Relaxed structures from a DFT study of interstitial O in amorphous In-Ga oxide (In:Ga = 3:1)

They can include metastable forms and reference structures, such as a clean host or a free molecule. Learned potentials proposed many of the starting structures, and made any amorphous part.

A periodic cell (Ga18In54O109, charge -1, net moment 1 μB), relaxed in HSE06:
181
Lattice="13.2457 0 0 0 13.2457 0 0 0 13.2457" pbc="T T T"
O 10.012 4.955 0.075
O 8.19 6.93 0.057
In 3.637 8.278 0.065
O 6.481 1.235 0.331
O 1.868 11.39 0.308
In 13.057 11.374 0.271
Ga 7.176 8.435 0.368
O 3.491 0.283 0.489
In 12.863 1.734 0.724
In 12.029 4.981 0.66
O 11.457 10.055 0.71
O 3.452 6.189 0.947
O 6.465 3.814 0.969
O 11.885 13.145 1.018
In 9.701 0.388 1.13
O 3.612 3.333 1.121
In 8.113 5.158 1.089
O 9.022 2.45 1.31
O 0.989 5.089 1.523
In 5.265 13.166 1.639
In 12.202 8.254 1.696
In 9.289 10.148 1.782
O 8.521 12.094 1.789
Ga 7.224 2.311 1.912
O 0.998 8.496 1.943
O 1.172 1.259 1.966
O 3.915 8.873 2.005
In 2.105 12.606 1.972
O 12.164 3.35 2.097
In 4.802 4.937 2.09
O 7.36 9.06 2.07
O 11.753 6.286 2.27
O 6.608 5.979 2.505
O 0.267 11.537 2.51
In 2.015 6.802 2.558
In 2.861 2.33 2.727
O 10.283 8.468 2.755
O 9.403 4.945 2.939
O 5.616 11.567 2.928
O 6.63 0.866 2.991
O 10.344 0.865 3.111
Ga 4.405 10.228 3.076
O 3.556 0.455 3.19
In 10.29 2.949 3.215
Ga 0.19 4.339 3.229
In 11.891 12.669 3.173
Ga 10.26 6.602 3.366
O 10.566 11.082 3.435
O 2.85 11.194 3.541
O 7.316 3.219 3.627
O 4.423 3.438 3.695
O 3.611 5.995 3.662
In 1.064 9.973 3.698
In 7.505 12.206 3.652
O 1.596 3.273 4.037
In 6.95 8.474 3.973
O 0.802 5.885 4.065
O 12.592 8.784 4.085
In 7.591 5.211 4.196
O 8.586 7.151 4.314
Ga 10.944 9.515 4.257
O 7.841 10.3 4.536
O 12.336 3.572 4.601
In 5.784 2.227 4.734
O 5.005 9.408 4.664
O 12.473 0.373 4.897
O 2.001 8.477 4.856
O 11.153 6.484 5.084
In 3.88 7.538 5.088
In 3.341 12.724 5.079
In 3.042 4.422 5.18
O 9.937 2.71 5.317
O 5.955 7.086 5.28
O 5.263 0.262 5.431
In 0.056 7.161 5.443
In 0.383 2.141 5.525
O 8.464 12.82 5.548
O 0.778 11.017 5.67
O 10.205 9.263 5.88
In 10.443 0.747 5.985
In 11.263 4.546 5.995
O 1.969 0.745 6.086
O 9.029 5.2 6.056
O 6.927 4.803 6.168
O 2.826 6.115 6.314
In 9.482 7.331 6.26
In 8.764 10.776 6.329
O 4.375 3.239 6.37
O 6.84 2.249 6.62
O 3.39 11.28 6.648
In 13.203 12.615 6.7
In 6.788 0.12 6.793
O 1.582 3.422 6.793
In 1.885 9.617 6.777
In 5.103 10.076 6.764
Ga 6.542 6.491 6.926
O 11.047 12.129 6.858
In 8.683 3.252 7.042
O 12.335 1.49 7.148
O 12.863 5.562 7.123
O 0.255 8.375 7.072
O 3.799 8.491 7.107
O 6.758 11.149 7.243
O 7.715 7.806 7.407
In 3.039 2.033 7.6
Ga 5.838 3.733 7.646
O 9.44 1.414 7.782
O 10.593 4.027 7.872
O 5.376 5.639 8.044
Ga 0.906 4.556 8.075
In 3.538 6.61 8.183
O 10.381 7.352 8.178
O 9.299 10.323 8.306
O 4.117 0.434 8.398
In 12.04 8.57 8.453
Ga 10.66 11.52 8.575
O 0.916 12.503 8.577
O 7.54 3.964 8.668
In 3.058 11.971 8.696
O 6.865 0.138 8.811
In 11.269 2.214 8.827
O 4.841 2.853 8.945
In 11.474 5.602 9.019
O 4.687 10.502 9.014
O 12.127 10.5 9.029
O 2.337 5.184 9.078
O 2.069 9.86 9.085
In 8.654 8.382 9.278
O 12.885 4.003 9.376
O 2.029 2.31 9.517
In 6.486 11.434 9.559
O 12.725 7.128 9.75
O 10.288 12.937 9.658
In 8.531 0.931 9.832
Ga 5.209 1.144 9.837
O 4.246 7.599 9.898
Ga 3.646 9.315 10.028
Ga 8.327 4.719 10.13
O 9.656 2.636 10.228
O 7.713 6.606 10.227
In 0.566 10.909 10.238
In 0.984 0.659 10.317
In 3.513 3.86 10.286
O 12.286 1.372 10.412
O 7.495 9.791 10.354
O 10.069 5.334 10.499
O 2.288 12.246 10.704
O 5.103 12.705 10.793
O 6.796 1.536 10.941
O 10.062 8.499 10.907
In 5.814 6.72 11.012
O 7.82 12.327 11.23
In 0.227 3.478 11.278
O 5.105 4.834 11.313
Ga 11.174 13.061 11.288
O 4.338 2.15 11.405
In 0.14 7.434 11.648
Ga 8.614 10.691 11.575
O 12.863 12.324 11.591
O 13.061 9.555 11.669
O 10.403 11.145 11.651
O 3.549 9.767 11.786
O 7.951 4.087 11.854
O 2.231 4.052 11.972
In 9.799 6.724 12.029
Ga 11.194 9.485 12.084
In 6.118 3.127 12.203
Ga 6.428 13.173 12.153
O 0.999 1.672 12.285
In 9.821 3.028 12.273
O 0.023 5.407 12.268
In 3.619 11.823 12.314
O 10.018 0.826 12.376
O 2.03 7.221 12.388
O 11.917 3.098 12.694
O 5.658 7.941 12.701
In 2.924 2.109 12.881
O 11.6 7.623 12.896
Ga 1.99 5.471 13.142
O 8.483 9.698 13.103
O 5.557 11.879 13.232

A periodic cell (Ga18In54O109, charge -2), relaxed in r2SCAN:
181
Lattice="13.2457 0 0 0 13.2457 0 0 0 13.2457" pbc="T T T"
O 9.962 4.951 0.132
O 6.468 1.323 0.301
O 8.278 7 0.26
Ga 7.145 8.444 0.321
In 13.048 11.321 0.254
O 1.862 11.41 0.267
O 3.483 0.3 0.467
In 11.998 5.01 0.633
In 12.839 1.721 0.71
O 11.397 10.039 0.758
O 3.503 6.154 0.927
O 6.496 3.905 1.019
O 11.844 13.118 0.972
In 9.667 0.364 1.113
O 3.656 3.319 1.074
O 9.031 2.447 1.297
In 8.131 5.236 1.271
O 1.009 5.13 1.51
In 5.257 13.208 1.613
In 12.176 8.225 1.739
In 9.235 10.119 1.802
O 8.466 12.077 1.775
Ga 7.24 2.344 1.909
O 0.978 8.519 1.919
O 3.858 8.829 1.876
In 2.091 12.61 1.945
O 1.13 1.24 1.986
O 7.259 9.087 2.041
O 12.187 3.356 2.066
In 4.842 4.955 2.121
O 11.773 6.233 2.343
In 2.098 6.877 2.525
O 0.237 11.523 2.466
In 2.829 2.343 2.675
O 6.595 6.045 2.767
O 10.227 8.432 2.787
Ga 4.38 10.198 2.919
O 5.572 11.566 2.857
O 6.639 0.872 2.957
O 9.412 4.926 3.026
O 10.323 0.843 3.093
In 11.862 12.639 3.144
O 3.563 0.476 3.178
In 10.357 2.939 3.231
Ga 0.177 4.424 3.195
Ga 10.246 6.596 3.42
O 2.84 11.182 3.447
O 10.499 11.072 3.465
O 7.308 3.207 3.646
O 4.403 3.438 3.653
O 3.673 6.034 3.678
In 1.064 9.969 3.656
In 7.447 12.17 3.655
In 6.886 8.382 3.942
O 1.564 3.292 3.992
O 12.565 8.822 4.047
O 0.888 5.912 4.062
Ga 10.901 9.501 4.283
In 7.633 5.114 4.43
O 8.537 7.133 4.401
O 4.898 9.372 4.486
O 7.764 10.252 4.534
O 12.292 3.646 4.559
In 5.741 2.172 4.676
O 12.461 0.388 4.848
O 1.974 8.453 4.832
In 3.347 12.662 5.039
O 11.193 6.574 5.085
In 3.861 7.528 5.146
In 3.053 4.393 5.157
O 5.316 0.174 5.344
O 9.946 2.64 5.306
In 0.054 7.192 5.41
In 0.349 2.167 5.454
O 8.465 12.777 5.546
O 0.837 11.075 5.599
O 5.915 7.66 5.825
O 10.187 9.237 5.916
O 1.946 0.712 6.033
In 10.428 0.695 5.956
In 11.224 4.605 5.994
O 9.095 5.125 6.048
O 6.372 4.948 6.178
O 4.324 3.069 6.297
In 9.491 7.262 6.322
In 8.724 10.716 6.333
O 2.964 6.038 6.37
O 6.88 2.25 6.548
O 3.481 11.236 6.607
O 1.569 3.419 6.739
In 5.179 9.878 6.652
In 0.003 12.662 6.667
In 6.776 0.089 6.773
In 1.876 9.667 6.76
O 11.099 12.111 6.837
In 8.738 3.247 7.035
O 0.235 8.438 7.029
O 12.368 1.488 7.125
O 12.89 5.593 7.097
Ga 6.52 6.52 7.159
O 3.648 8.518 7.165
O 6.738 11.09 7.232
Ga 5.859 3.649 7.497
In 2.988 1.975 7.555
O 7.843 7.727 7.572
O 9.459 1.393 7.789
O 10.633 4.022 7.905
Ga 0.921 4.559 8.028
O 10.46 7.329 8.219
O 4.174 0.424 8.331
In 3.508 6.673 8.268
O 9.301 10.357 8.337
O 5.463 5.95 8.537
In 12.083 8.585 8.474
O 0.955 12.514 8.548
O 7.557 4.046 8.586
Ga 10.688 11.533 8.553
In 3.11 11.95 8.661
O 6.891 0.127 8.785
In 11.292 2.211 8.809
O 4.892 2.888 8.883
In 11.545 5.613 9.045
O 4.699 10.449 9.003
O 2.33 5.166 9.062
O 2.041 9.888 9.096
O 12.139 10.518 9.066
O 12.927 3.988 9.337
In 8.73 8.389 9.346
O 2.059 2.284 9.48
In 6.491 11.403 9.518
O 10.345 12.956 9.65
O 12.837 7.147 9.748
In 8.556 0.907 9.834
Ga 5.228 1.159 9.789
Ga 3.615 9.346 10.043
Ga 8.485 4.538 10.095
O 4.042 7.596 10.085
O 9.6 2.692 10.212
In 3.53 3.859 10.239
In 0.984 0.653 10.296
In 0.582 10.912 10.27
O 12.295 1.427 10.426
O 7.905 6.587 10.391
O 7.511 9.796 10.384
O 10.19 5.249 10.559
In 5.846 6.627 10.747
O 2.317 12.263 10.681
O 5.119 12.707 10.745
O 6.803 1.561 10.909
O 10.134 8.469 10.934
O 7.844 12.368 11.206
O 4.342 2.128 11.342
In 0.19 3.457 11.265
Ga 11.165 13.028 11.314
O 5.06 4.827 11.359
Ga 8.606 10.734 11.592
O 12.877 12.35 11.581
In 0.113 7.434 11.697
O 10.408 11.153 11.683
O 7.949 4.083 11.834
O 13.047 9.585 11.76
O 3.551 9.81 11.798
O 2.223 4.035 11.938
In 9.677 6.673 12.01
Ga 6.434 13.225 12.108
In 6.107 3.164 12.214
O 0.004 5.38 12.243
Ga 11.16 9.458 12.154
O 9.968 0.816 12.337
O 0.988 1.654 12.283
In 9.778 3.025 12.328
In 3.636 11.851 12.297
O 2.009 7.192 12.418
O 5.728 7.865 12.56
O 11.876 3.089 12.69
In 2.927 2.119 12.825
O 11.58 7.57 12.953
Ga 2.011 5.438 13.137
O 8.477 9.7 13.088
In 3.72 8.19 13.166
O 5.599 11.931 13.201

A periodic cell (Ga18In54O109, charge -2), relaxed in HSE06:
181
Lattice="13.2457 0 0 0 13.2457 0 0 0 13.2457" pbc="T T T"
In 3.667 8.255 0.035
O 9.988 4.954 0.098
O 8.211 6.94 0.144
O 6.468 1.264 0.306
O 1.859 11.406 0.296
In 13.049 11.37 0.258
Ga 7.164 8.432 0.361
O 3.483 0.294 0.477
In 12.851 1.734 0.717
In 12.007 4.989 0.656
O 11.451 10.053 0.717
O 6.48 3.843 0.986
O 3.487 6.181 0.952
O 11.887 13.135 0.993
In 9.696 0.372 1.11
O 3.622 3.334 1.113
In 8.126 5.183 1.194
O 9.024 2.438 1.278
O 1.016 5.099 1.53
In 5.257 13.187 1.624
In 12.202 8.258 1.704
In 9.266 10.135 1.791
O 8.512 12.085 1.784
Ga 7.237 2.316 1.907
O 1.003 8.495 1.937
O 1.168 1.27 1.95
O 3.912 8.877 1.97
In 2.097 12.62 1.96
O 12.183 3.358 2.09
In 4.836 4.942 2.124
O 7.323 9.059 2.068
O 11.772 6.284 2.278
O 0.263 11.547 2.497
O 6.636 5.96 2.64
In 2.043 6.814 2.553
In 2.848 2.346 2.717
O 10.271 8.463 2.75
O 5.604 11.575 2.895
O 6.633 0.861 2.965
O 9.446 4.927 2.968
Ga 4.401 10.231 3.042
O 10.362 0.863 3.058
O 3.543 0.469 3.181
In 10.329 2.937 3.243
Ga 0.187 4.368 3.227
In 11.88 12.658 3.167
Ga 10.278 6.605 3.388
O 10.545 11.079 3.441
O 2.846 11.207 3.513
O 7.34 3.193 3.623
In 7.484 12.196 3.646
O 4.417 3.436 3.69
O 3.633 6.009 3.671
In 1.074 9.987 3.68
O 1.577 3.276 4.036
In 6.948 8.425 3.969
O 12.592 8.836 4.049
O 0.836 5.894 4.071
In 7.671 5.138 4.335
O 8.595 7.133 4.33
Ga 10.924 9.507 4.262
O 7.813 10.281 4.517
O 12.301 3.612 4.596
O 4.958 9.43 4.633
In 5.786 2.245 4.743
O 1.993 8.479 4.846
O 12.465 0.382 4.882
O 11.231 6.591 5.056
In 3.879 7.545 5.105
In 3.337 12.731 5.068
In 3.044 4.413 5.181
O 9.921 2.622 5.301
O 5.272 0.247 5.397
In 0.062 7.205 5.41
O 5.947 7.256 5.428
In 0.345 2.159 5.518
O 8.459 12.784 5.55
O 0.79 11.037 5.653
O 10.177 9.241 5.877
In 10.425 0.724 6.018
In 11.25 4.622 5.995
O 9.184 5.151 5.995
O 1.941 0.737 6.073
O 6.629 4.762 6.126
O 2.871 6.1 6.326
In 9.501 7.268 6.275
In 8.732 10.735 6.319
O 4.312 3.163 6.359
O 6.856 2.225 6.604
O 3.395 11.294 6.644
In 5.094 10.056 6.728
In 13.217 12.636 6.689
In 6.783 0.111 6.779
O 1.55 3.424 6.787
In 1.882 9.641 6.772
O 11.068 12.122 6.86
In 8.686 3.304 6.989
Ga 6.535 6.419 6.965
O 12.872 5.593 7.132
O 0.257 8.401 7.056
O 3.75 8.515 7.124
O 12.342 1.474 7.155
O 6.743 11.122 7.232
O 7.763 7.7 7.461
In 3.003 2.014 7.59
Ga 5.821 3.75 7.585
O 9.431 1.447 7.798
O 10.632 4.02 7.892
Ga 0.907 4.572 8.069
O 5.387 5.678 8.197
In 3.546 6.627 8.201
O 10.418 7.347 8.194
O 9.289 10.315 8.299
O 4.12 0.435 8.383
In 12.068 8.562 8.461
O 7.567 4.012 8.622
Ga 10.654 11.505 8.564
O 0.92 12.502 8.573
In 3.065 11.974 8.701
O 6.87 0.118 8.796
In 11.262 2.23 8.823
O 4.866 2.865 8.927
In 11.5 5.604 9.029
O 4.683 10.503 9.013
O 12.12 10.493 9.041
O 2.341 5.185 9.073
O 2.062 9.87 9.098
In 8.67 8.358 9.285
O 12.912 4.007 9.386
O 2.039 2.296 9.51
In 6.488 11.424 9.55
O 10.267 12.921 9.65
In 8.528 0.944 9.803
Ga 5.211 1.155 9.816
O 12.765 7.131 9.762
O 4.23 7.61 9.93
Ga 3.644 9.326 10.034
Ga 8.414 4.617 10.116
O 9.622 2.673 10.242
In 0.562 10.91 10.241
In 0.967 0.662 10.309
In 3.528 3.861 10.265
O 7.797 6.59 10.312
O 7.499 9.781 10.346
O 12.262 1.365 10.401
O 10.121 5.31 10.525
O 2.284 12.257 10.704
O 5.098 12.713 10.776
O 6.796 1.54 10.919
In 5.843 6.683 10.946
O 10.06 8.49 10.922
O 7.811 12.319 11.224
In 0.221 3.492 11.29
O 5.088 4.833 11.335
Ga 11.159 13.046 11.275
O 4.34 2.152 11.391
Ga 8.607 10.687 11.572
O 12.856 12.327 11.576
In 0.135 7.431 11.675
O 13.058 9.559 11.688
O 10.398 11.136 11.658
O 7.948 4.076 11.844
O 3.553 9.777 11.792
O 2.237 4.057 11.962
In 9.736 6.706 12.021
Ga 11.185 9.468 12.098
Ga 6.423 13.187 12.131
In 6.118 3.138 12.207
O 0.992 1.682 12.275
In 9.792 3.017 12.316
O 0.021 5.402 12.286
In 3.616 11.834 12.307
O 10.004 0.813 12.357
O 2.032 7.21 12.404
O 11.899 3.095 12.692
O 5.678 7.913 12.662
In 2.924 2.121 12.866
O 11.587 7.612 12.905
O 8.467 9.698 13.103
Ga 2.015 5.46 13.155
O 5.555 11.901 13.219
